Tetragonal Na5Sr2Bi3 from first principles

Na5Sr2Bi3 was modelled from Rb5Sr2Bi3 (I4/mmm; itself a randomly generated crystal) by replacing Rb by Na.

r2SCAN: meta-GGA DFT (VASP), gave the structure
PBEsol: plane-wave DFT (VASP), relaxed for itself
PET-OMat-S: machine-learned potential, relaxed for itself
PBE+D3: plane-wave DFT (Quantum ESPRESSO), at the r2SCAN geometry

Computing times, on virtual CPUs of a shared server
Method | k-points | One run
r2SCAN (VASP) | 7×7×7 | not given
r2SCAN (GPAW) | 7×7×7 | 19 min on 8 CPUs
PBEsol (VASP) | 7×7×7 | not given
PBE+D3 (Quantum ESPRESSO) | 7×7×7 | not given
r2SCAN+rVV10 (VASP) | 7×7×7 | not given
PET-OMat-S | n/a | under 1 s on 1 CPU
One run is the wall time to compute the 10-atom cell from scratch, at fixed geometry with those k-points, plus any analysis of its bands, orbitals and charges, which differs between methods.

The density of states is a broadened average over interpolated bands, and can be 20% or more from the value at the Fermi level itself. Spin-orbit coupling is left out of the properties listed below, though the crystal holds Bi.

The crystal is tetragonal (I4/mmm). Its primitive cell in POSCAR format:
Na5Sr2Bi3
1.0
0 -5.5062 0
-5.5062 0 0
2.7531 -2.7531 -11.526
Na Sr Bi
5 2 3
Direct
0.5 0.5 0
0.9153 0.5847 0.1694
0.4153 0.0847 0.1694
0.5847 0.9153 0.8306
0.0847 0.4153 0.8306
0.75 0.75 0.5
0.25 0.25 0.5
0 0 0
0.3346 0.6654 0.3308
0.6654 0.3346 0.6692

At 0 K, PET-OMat-S finds no imaginary vibration in a supercell of 40 atoms.

Band gap (eV): r2SCAN gives 0.41, PBEsol gives 0.00, PBE+D3 gives 0.00
Formation energy (eV/atom): r2SCAN gives −0.662, PBEsol gives −0.511, PET-OMat-S gives −0.491
Volume per atom (Å³): r2SCAN gives 34.94, PBEsol gives 34.48, PET-OMat-S gives 36.34
Bulk modulus (GPa): PET-OMat-S gives 17
Density of states at E_F (states/eV per atom): PBEsol gives 0.03, PBE+D3 gives 0.03

In r2SCAN the gap is indirect; the valence edge is mainly Bi p; the conduction edge is mainly Bi s and Na s.